Relaxed point defects in Rb3GdV2O8 (P-3m1)

Each is one defect in a periodic cell, named by the atoms that it adds and removes. Nearby atoms may have rearranged, and its site needn't be the most stable one. Unless it was free, the lattice is the bulk crystal's, which may come from another functional.

One interstitial O atom (GdO9Rb3V2, net moment 7 μB), relaxed in r2SCAN with the lattice free:
15
Lattice="5.9831 0.0036 0.0036 -0.0062 0.1242 -8.1432 -8.9778 5.3616 -8.23" pbc="T T T"
Gd -3.058 5.422 -12.237
O -4.849 4.502 -11.164
O -0.237 2.039 -10.851
O -1.661 4.498 -10.693
Rb 2.792 1.932 -10.482
V -0.157 3.703 -10.336
O -5.826 3.794 -8.724
Rb -3.224 5.289 -8.313
O -2.493 2.252 -7.782
O 2.167 1.636 -7.604
V 3.009 1.754 -5.973
Rb 0.004 3.479 -5.963
O 4.43 0.859 -5.607
O -2.939 3.291 -5.264
O 1.7 0.903 -5.185
